Relaxed structures: amorphous Ge25Sb20S39Te16

A learned potential made each cell by melting and quenching, and DFT then relaxed it at 0 K.

A cell of the glass, with its volume free (25 Ge, 39 S, 20 Sb and 16 Te atoms), relaxed in r2SCAN+rVV10:
100
Lattice="14.1535 0 0 0 14.1535 0 0 0 14.1535" pbc="T T T"
S 10.989 7.662 0.015
S 8.177 12.618 0.034
S 8.676 2.642 0.104
S 5.477 0.97 0.224
S 1.018 3.809 0.183
Sb 4.251 11.421 0.634
Ge 13.106 3.171 0.704
S 11.59 11.866 0.732
S 13.121 0.919 0.915
S 2.367 9.809 0.885
Ge 10.126 13.858 0.885
S 2.596 1.282 1.871
Te 3.722 6.932 1.997
Sb 5.703 8.955 2.025
Sb 4.895 4.001 2.377
Ge 0.569 0.591 2.491
Sb 6.38 1.358 2.508
S 13.054 9.437 2.635
Te 9.124 9.822 2.704
Sb 7.549 12.414 2.71
S 0.496 12.501 2.657
S 6.814 5.504 2.831
S 11.704 6.238 2.776
Ge 12.831 4.324 2.895
Ge 11.527 11.315 3.081
S 9.561 13.644 3.201
S 0.757 4.975 3.377
S 9.444 3.194 3.603
Sb 3.945 0.626 3.915
Ge 8.187 4.856 4.455
Ge 11.449 3.232 4.607
Ge 0.093 1.44 4.716
Ge 13.7 9.11 4.689
S 8.997 6.931 4.834
S 1.488 7.997 4.818
Ge 1.136 12.237 4.795
Ge 11.17 6.489 4.935
S 3.2 11.39 4.856
Ge 1.409 3.512 4.952
Sb 4.05 3.292 5.088
S 12.084 1.221 5.294
Te 5.208 8.162 5.337
S 6.806 12.149 5.253
Ge 2.993 9.36 5.842
S 13.786 11.019 5.891
S 12.081 8.216 6.006
S 1.209 14.131 5.999
Ge 7.32 9.84 6.12
S 8.732 0.94 6.268
S 11.506 4.716 6.262
S 10.146 11.831 6.791
Ge 8.21 12.994 6.846
Te 7.315 4.503 6.882
S 0.767 4.124 7
Te 5.016 0.679 7.466
Ge 7.243 1.993 7.632
Sb 2.47 5.755 7.603
S 6.019 10.489 8.064
S 9.038 8.597 8.286
Te 2.385 9.349 8.364
Ge 10.183 10.497 8.646
Sb 2.801 12.091 8.829
Sb 6.63 12.705 9.017
Te 12.415 2.492 9.133
Sb 12.793 9.791 9.18
Te 13.985 12.427 9.156
Te 3.951 3.974 9.379
S 5.566 7.401 9.511
Te 0.569 6.332 9.631
Sb 10.804 0.072 9.662
S 1.858 1.028 9.747
Ge 8.384 1.561 9.83
Ge 7.231 9.124 9.885
Sb 6.561 5.315 10.117
S 9.188 3.52 10.721
Te 9.08 11.712 10.659
Ge 14.047 1.576 10.828
Te 9.094 6.976 11.152
S 6.753 1.022 11.329
Sb 2.505 5.343 11.431
S 12.07 9.674 11.549
Ge 2.84 11.526 11.47
S 1.546 9.683 11.556
Sb 13.115 13.308 11.692
Sb 3.272 1.162 11.769
Sb 11.97 7.215 11.983
S 10.567 0.447 12.184
Ge 1.367 3.038 12.238
S 4.847 11.088 12.397
Ge 10.101 2.591 12.529
Te 5.753 4.768 12.918
S 11.918 3.834 13.039
Ge 6.743 2.329 13.126
Te 1.825 13.266 13.178
Te 6.848 8.64 13.57
Sb 0.219 10.001 13.625
Ge 3.083 7.89 13.669
Sb 8.713 6.498 13.904
Te 0.358 7.188 13.978
Sb 9.49 10.503 14.073

A cell of the glass, with its volume free (25 Ge, 39 S, 20 Sb and 16 Te atoms), relaxed in r2SCAN+rVV10:
100
Lattice="14.2988 0 0 0 14.2988 0 0 0 14.2988" pbc="T T T"
Te 9.779 6.055 0.018
Sb 4.327 6.641 0.03
S 11.686 9.529 0.051
S 13.374 12.832 0.742
S 9.968 12.721 0.769
Te 1.787 1.125 1.032
S 13.7 3.43 1.18
Sb 0.402 5.642 1.225
S 1.627 8.56 1.229
S 3.11 11.65 1.188
Ge 11.766 11.413 1.264
Ge 9.035 1.902 1.511
Ge 10.69 8.092 1.468
Ge 7.588 5.375 1.625
S 7.376 0.423 1.746
S 6.638 11.374 1.909
S 11.079 1.47 2.274
Sb 11.521 3.923 2.291
Ge 8.315 12.727 2.284
Sb 3.663 13.751 2.369
S 8.984 8.996 2.563
Ge 2.715 9.929 2.574
S 8.496 3.627 2.865
Te 12.474 7.204 3.188
Te 4.842 3.105 3.406
S 4.499 8.833 3.382
S 11.906 10.865 3.406
Te 1.926 5.485 3.733
Sb 8.047 7.097 3.772
S 1.78 13.909 3.991
S 1.153 10.348 4.108
Sb 11.338 13.095 4.286
S 8.888 12.731 4.426
Ge 12.503 4.008 4.796
Ge 10.461 6.777 4.916
Sb 2.586 2.63 4.981
Ge 2.081 12.06 5.207
Sb 6.402 1.652 5.25
S 4.275 11.827 5.408
Ge 4.513 9.575 5.511
Te 13.22 1.727 5.749
Sb 14.211 5.772 5.767
S 10.891 8.719 6.04
S 10.827 4.913 6.095
Ge 5.43 5.714 6.188
S 4.243 0.974 6.457
Te 6.894 9.745 6.483
S 2.902 8.519 6.604
Sb 13.543 10.584 6.784
Te 7.204 3.745 6.883
Te 11.398 12.356 7.013
Te 3.142 4.504 7.138
S 1.015 12.312 7.127
Ge 0.262 3.41 7.398
S 8.837 6.661 8.204
Ge 10.278 8.379 8.166
Te 10.52 1.948 8.283
Ge 7.019 7.974 8.412
S 5.368 6.49 8.482
Sb 4.318 2.345 8.615
Ge 3.705 8.517 8.807
S 9.303 10.311 8.775
Sb 1.692 1.109 8.906
Sb 8.004 0.773 8.979
S 1.776 7.209 9.23
S 11.957 7.89 9.509
S 5.39 13.13 9.477
Te 13.334 4.555 9.584
Sb 13.741 9.64 9.594
Sb 12.14 14.139 9.912
Ge 7.613 9.622 10.154
Ge 3.278 13.474 10.298
Te 2.182 11.114 10.404
Sb 10.92 3.484 10.628
S 7.346 2.403 10.699
Te 9.253 13.254 10.768
Ge 6.77 11.945 10.888
Ge 0.487 2.433 11.04
S 3.983 4.193 11.077
Ge 1.803 6.836 11.431
Te 12.382 11.517 11.399
S 7.178 5.649 11.624
S 9.069 8.719 11.663
Ge 1.912 4.403 12.009
S 3.798 7.695 12.13
Sb 12.464 1.541 12.187
S 3.661 14.207 12.387
S 0.299 8.149 12.482
Sb 7.4 1.022 12.738
Ge 1.558 0.574 12.804
Ge 5.429 4.784 12.752
Ge 7.919 7.315 12.913
S 5.856 11.716 12.892
Sb 0.337 12.185 12.973
Sb 2.031 9.798 13.269
S 9.355 2.306 13.639
Ge 7.559 10.636 14.129
Te 5.65 2.686 14.203
S 2.439 4.662 14.25
S 6.454 8.301 14.256

A cell of the glass, with its volume free (25 Ge, 39 S, 20 Sb and 16 Te atoms), relaxed in r2SCAN+rVV10:
100
Lattice="14.197 0 0 0 14.197 0 0 0 14.197" pbc="T T T"
Sb 7.561 3.768 0.087
S 7.879 1.253 0.382
Te 1.562 4.622 0.906
Te 0.915 0.38 1.017
Ge 8.864 9.035 0.964
Te 6.195 9.774 1.045
Ge 13.96 2.77 1.116
Sb 13.767 10.785 1.147
Ge 11.902 13.743 1.148
Te 2.827 10.998 1.216
Ge 2.523 8.099 1.412
Ge 10.923 10.477 1.446
S 9.652 4.032 1.471
S 9.751 12.523 1.516
S 9.665 7.396 2.245
Sb 14.183 8.179 2.374
Te 5.571 13.591 2.611
Sb 10.845 1.492 2.792
S 6.042 3.259 2.872
S 12.817 2.981 3.013
S 6.828 6.441 3.102
Sb 5.574 8.517 3.455
S 12.116 13.576 3.518
Sb 2.699 2.396 3.643
S 11.234 10.107 3.724
Sb 3.327 12.257 3.787
Sb 1.093 0.044 3.851
Ge 5.875 1.425 4.193
S 7.667 9.815 4.177
Ge 5.659 4.972 4.291
S 3.619 5.792 4.329
S 1.291 9.179 4.301
Ge 9.732 8.277 4.376
S 0.261 5.605 4.645
Te 10.121 4.622 5.046
Ge 10.956 12.126 5.084
S 7.833 1.288 5.247
S 4.149 1.666 5.544
Sb 2.095 4.347 5.72
Ge 0.722 7.551 5.698
Ge 8.184 3.378 6.092
Te 13.589 11.876 6.219
S 6.292 4.551 6.386
Ge 7.231 9.977 6.372
S 12.827 8.089 6.501
S 11.05 0.663 6.601
S 5.121 9.321 6.729
S 7.593 12.066 6.968
S 8.7 8.578 7.274
Te 0.707 1.454 7.396
Ge 11.161 3.733 7.469
S 1.834 7.323 7.52
S 3.484 12.482 7.541
Ge 12.877 14.01 7.582
Ge 9.07 0.453 7.927
Ge 13.252 6.134 7.946
S 8.964 2.969 8.191
Sb 13.839 9.601 8.319
S 10.795 6.066 8.402
Ge 4.654 10.814 8.383
S 11.591 10.483 8.793
S 4.401 1.273 9.087
Ge 8.254 9.33 9.337
Sb 6.963 11.688 9.388
Ge 2.774 13.766 9.487
Sb 0.032 3.058 9.717
S 3.458 9.491 9.769
Ge 12.174 0.019 9.932
S 6.188 4.133 10.02
S 13.6 7.38 9.994
S 10.018 13.672 9.952
S 11.942 2.264 10.064
Sb 4.674 6.067 10.144
S 7.422 7.389 10.155
Ge 10.486 9.348 10.384
S 2.826 4.403 10.52
Ge 4.454 2.841 10.623
Sb 11.291 6.755 10.752
Te 0.75 11.439 11.016
S 7.241 0.75 11.2
S 4.322 12.9 11.218
Te 1.192 1.458 11.768
S 6.359 10.315 11.945
Sb 3.757 10.636 11.934
Te 9.212 4.084 11.972
Ge 6.912 8.145 12.21
Sb 13.489 13.587 12.168
Te 10.957 11.141 12.281
Sb 9.348 0.635 12.441
Sb 13.633 9.522 12.745
Ge 0.296 5.419 12.825
Te 1.772 7.84 12.933
Te 5.094 6.503 12.982
Sb 5.954 0.087 13.203
Te 4.416 2.44 13.23
S 8.913 7.908 13.166
S 12.552 2.764 13.523
Sb 8.612 12.141 13.533
Ge 10.974 4.349 13.896
Te 12.316 6.561 14.093

A cell of the glass, with its volume free (25 Ge, 39 S, 20 Sb and 16 Te atoms), relaxed in r2SCAN+rVV10:
100
Lattice="14.1215 0 0 0 14.1215 0 0 0 14.1215" pbc="T T T"
Ge 3.623 10.57 0.923
S 6.85 7.516 1.012
Ge 0.448 11.93 0.972
Ge 13.967 9.477 1.245
S 2.478 0.937 1.331
Te 13.822 6.12 1.438
S 9.264 10.34 1.432
Ge 1.506 3.003 1.605
Ge 8.884 8.115 1.635
Sb 7.042 3.542 1.693
Te 13.052 2.143 1.812
S 3.498 6.232 1.778
Ge 7.232 11.309 1.779
Te 5.806 0.905 2.037
S 9.371 2.905 2.127
Ge 8.074 13.616 2.35
Ge 1.777 13.322 2.569
S 3.772 12.26 2.652
S 12.19 9.583 2.791
S 6.111 9.789 3.007
Sb 1.731 6.242 3.525
S 11.587 13.359 3.744
S 9.43 7.619 3.84
Te 1.68 9.508 3.803
Te 2.405 3.372 4.227
Ge 13.318 8.108 4.212
Sb 9.908 9.954 4.542
Sb 6.055 3.752 4.554
Te 5.539 6.563 4.745
S 1.214 13.849 4.697
Sb 13.827 2.565 4.835
S 12.883 4.859 4.773
Sb 5.386 11.181 4.893
Sb 13.434 12.225 4.975
S 6.589 0.744 5.13
Sb 10.86 1.217 5.135
Sb 8.694 13.526 5.11
Te 8.558 3.884 5.834
Sb 3.472 9.187 5.944
Sb 7.857 7.116 6.21
Te 12.096 9.27 6.38
Te 7.478 9.98 6.548
Ge 13.258 4.942 6.981
Ge 5.893 0.947 7.235
S 2.202 10.856 7.318
S 4.619 13.254 7.336
Sb 12.312 13.962 7.347
S 13.846 2.863 7.417
S 5.036 2.928 7.603
S 0.58 6.483 7.622
S 11.194 5.585 7.699
S 10.85 12.085 8.083
S 7.854 0.917 8.435
Sb 7.457 3.633 8.548
S 6.836 6.321 8.617
S 9.601 8.593 8.582
Ge 11.783 7.701 8.786
S 1.479 0.129 8.866
S 4.212 8.394 9.155
Ge 3.457 13.451 9.246
Ge 2.698 10.056 9.325
Ge 10.245 4.108 9.386
Ge 1.497 6.343 9.84
Ge 8.463 7.24 9.88
S 7.588 11.973 9.902
Ge 12.168 1.011 9.952
S 0.616 9.476 9.98
Te 1.931 3.606 10.106
Ge 9.839 12.348 10.084
Ge 7.041 14.073 10.386
S 4.831 0.628 10.506
S 12.012 3.245 10.559
S 3.64 11.643 10.572
S 9.954 5.89 10.859
S 10.221 0.263 10.98
Sb 4.688 4.075 11.024
Sb 0.284 14.108 11.298
S 13.804 6.37 11.422
S 7.508 8.448 11.532
Sb 4.943 8.532 11.528
S 10.409 10.803 11.533
Ge 12.645 11.462 11.778
Ge 0.367 8.417 11.964
S 4.667 6.218 12.322
Te 8.061 3.227 12.428
Sb 0.931 2.552 12.607
Ge 7.306 0.769 12.699
S 12.865 9.454 13.145
Ge 7.745 6.423 13.26
S 2.166 8.365 13.255
Sb 4.83 0.155 13.544
Te 4.241 3.063 13.552
Te 5.98 11.372 13.63
S 2.142 11.792 13.625
Sb 12.545 3.798 13.666
Te 12.711 13.29 13.827
Sb 2.065 5.904 13.919
Te 9.297 13.756 14.015
Ge 10.076 2.373 14.101
Te 10.303 6.835 14.093

A cell of the glass, with its volume free (25 Ge, 39 S, 20 Sb and 16 Te atoms), relaxed in r2SCAN+rVV10:
100
Lattice="14.1548 0 0 0 14.1548 0 0 0 14.1548" pbc="T T T"
Sb 13.526 4.067 0.177
S 8.755 10.166 0.636
Te 13.583 0.446 0.834
Te 4.493 0.267 0.926
Sb 11.16 9.377 0.931
Ge 10.184 1.919 0.963
S 13.922 8.044 1.03
S 10.579 6.977 1.141
S 1.786 11.511 1.193
Te 1.983 4.893 1.512
Ge 12.684 6.235 1.483
Te 7.432 2.482 1.587
Ge 5.472 7.537 1.741
Sb 4.078 11.761 1.993
S 3.653 8.685 2.061
Ge 7.757 5.109 2.225
S 5.312 5.397 2.462
Te 9.942 13.34 2.821
S 10.973 3.023 2.863
Ge 8.081 10.635 2.877
Sb 1.415 7.374 2.988
S 7.263 8.157 3.03
Sb 4.532 1.558 3.409
S 10.159 9.68 3.628
S 13.292 11.589 3.723
Sb 0.003 2.662 3.927
Te 13.226 5.633 4.047
Te 2.155 0.139 4.122
Ge 11.14 11.622 4.34
S 6.002 13.943 4.26
Sb 10.076 1.497 4.572
S 7.973 4.503 4.552
S 2.092 10.193 4.558
Sb 9.807 6.076 4.779
Ge 5.083 5.381 4.994
Ge 6.318 7.601 5.044
S 2.986 6.618 5.177
S 1.597 3.46 5.71
Te 12.585 1.208 5.81
Ge 3.221 8.765 5.84
S 5.346 9.489 5.774
S 13.557 8.598 5.864
Sb 0.092 10.962 5.921
S 8.351 7.848 6.11
Ge 2.45 1.465 6.359
Ge 5.663 14.111 6.452
S 10.923 5.114 6.749
S 4.625 1.922 6.906
Te 11.002 11.399 6.952
S 7.829 14.144 7.048
Sb 11.441 8.508 7.085
S 4.452 12.46 7.301
Sb 0.049 5.393 7.782
S 2.485 8.714 7.926
S 1.415 0.493 8.013
Ge 7.949 6.899 8.204
S 8.446 3.232 8.306
Te 5.484 6.111 8.327
Ge 9.602 5.116 8.619
Sb 4.698 8.868 9.042
S 2.12 5.16 9.08
Ge 12.173 13.338 9.095
Te 13.187 3.16 9.17
Sb 7.817 13.077 9.261
Sb 3.394 13.628 9.289
Te 12.762 7.448 9.473
Ge 6.485 3.38 9.567
Te 8.348 8.982 9.68
Te 1.513 11.58 9.76
S 12.063 11.09 9.867
S 10.009 13.848 10.138
S 6.63 0.832 10.346
Ge 1.041 3.966 10.678
Ge 11.107 5.562 10.651
S 5.122 11.568 10.741
S 13.373 14.125 11.134
S 3.665 8.448 11.202
Sb 10.237 11.343 11.527
Te 2.34 1.942 11.677
Sb 10.094 2.444 11.697
Te 7.687 4.437 11.833
Ge 3.211 10.664 11.835
Sb 9.416 7.49 11.895
Ge 13.945 11.949 11.938
S 4.011 5.182 12.221
Sb 14.144 5.892 12.185
Ge 7.811 0.995 12.343
S 11.296 9.086 12.469
Ge 5.48 12.795 12.72
Ge 11.881 0.418 12.906
S 7.827 13.025 13.006
Ge 7.104 9.379 13.165
Ge 6.265 2.663 13.347
Sb 2.537 6.733 13.349
S 11.467 12.365 13.395
Ge 3.709 3.332 13.577
Sb 1.536 13.288 13.634
S 10.662 3.763 13.754
S 6.36 7.308 13.913
S 5.315 10.852 14.082

A cell of the glass, with its volume free (25 Ge, 39 S, 20 Sb and 16 Te atoms), relaxed in r2SCAN+rVV10:
100
Lattice="14.2599 0 0 0 14.2599 0 0 0 14.2599" pbc="T T T"
Sb 3.104 1.277 0.114
S 3.809 9.507 0.125
Sb 13.812 3.426 0.386
S 2.033 3.516 0.501
Sb 4.989 5.605 0.641
S 8.003 9.249 0.896
Te 6.691 13.274 0.855
S 7.477 3.064 0.989
Sb 10.48 8.832 1.022
S 10.024 0.552 1.53
S 9.18 5.949 1.529
S 1.495 6.904 1.506
Te 2.224 12.339 1.627
Ge 0.19 14.062 1.997
Sb 7.133 7.226 2.077
Sb 4.693 1.88 2.541
Ge 3.087 5.711 2.631
Ge 8.461 13.729 2.692
S 13.197 3.094 2.804
Te 12.483 12.793 3.036
Ge 7.952 2.873 3.151
Ge 2.966 9.766 3.366
Te 5.814 10.395 3.37
Ge 0.68 1.812 3.493
Ge 2.671 3.376 3.533
S 14.146 9.634 3.818
S 9.885 3.559 4.016
S 6.539 4.378 4.027
S 9.012 12.05 4.001
Te 3.592 14.039 4.112
S 7.516 0.916 4.163
S 3.872 7.206 4.215
Sb 12.304 5.495 4.536
Ge 10.689 9.448 4.623
S 0.452 6.14 4.856
Ge 6.816 8.232 4.946
Ge 13.751 11.639 5.171
Ge 14.044 8.178 5.443
S 2.681 10.924 5.39
Ge 10.434 13.163 5.623
Ge 8.076 4.966 5.714
Te 0.031 0.777 5.814
Ge 10.181 2.061 5.831
Sb 4.973 11.639 5.783
S 8.79 8.874 5.926
S 11.901 7.704 5.954
Te 2.564 3.777 6.181
S 11.558 10.989 6.191
Sb 2.769 0.729 6.627
Sb 3.345 6.65 6.56
S 8.108 2.829 6.944
Ge 5.084 2.892 6.939
Sb 12.054 3.813 6.919
S 0.81 8.966 7.26
Te 5.35 9.148 7.317
Te 5.836 5.53 7.429
Te 8.388 13.199 7.615
Sb 10.212 5.764 7.997
Sb 8.009 10.001 8.42
Te 1.966 12.251 8.385
S 0.203 5.693 8.633
Te 12.344 14.04 8.772
Sb 8.317 3.938 9.176
S 4.654 3.039 9.255
Sb 13.927 7.993 9.264
Sb 13.494 11.542 9.325
Ge 10.114 12.881 9.494
S 8.132 7.755 9.56
S 10.119 2.396 10.011
Sb 4.433 9.928 10.048
Te 10.639 10.31 9.996
Sb 4.471 0.892 10.331
S 11.131 5.972 10.326
S 6.603 11.09 10.4
S 1.759 8.645 10.514
Ge 0.254 4.97 10.759
Ge 1.814 13.077 10.831
S 2.062 1.029 10.939
S 13.386 3.078 11.108
Ge 11.266 3.928 11.137
S 4.952 7.76 11.115
S 2.438 4.972 11.23
Ge 7.198 8.052 11.58
S 14.118 12.333 11.628
S 9.313 13.354 11.551
Ge 1.883 6.992 12.075
S 13.899 6.568 12.216
S 3.348 12.08 12.179
Ge 9.41 11.175 12.261
S 7.476 5.915 12.459
Te 5.242 2.193 12.742
Ge 7.066 10.315 12.73
S 10.598 7.799 13.034
S 10.539 4.01 13.286
Ge 9.424 5.977 13.526
Sb 1.778 10.722 13.576
Te 13.63 0.705 13.948
Sb 8.322 1.079 14.021
Ge 3.086 7.391 14.225
Te 11.15 11.319 14.181
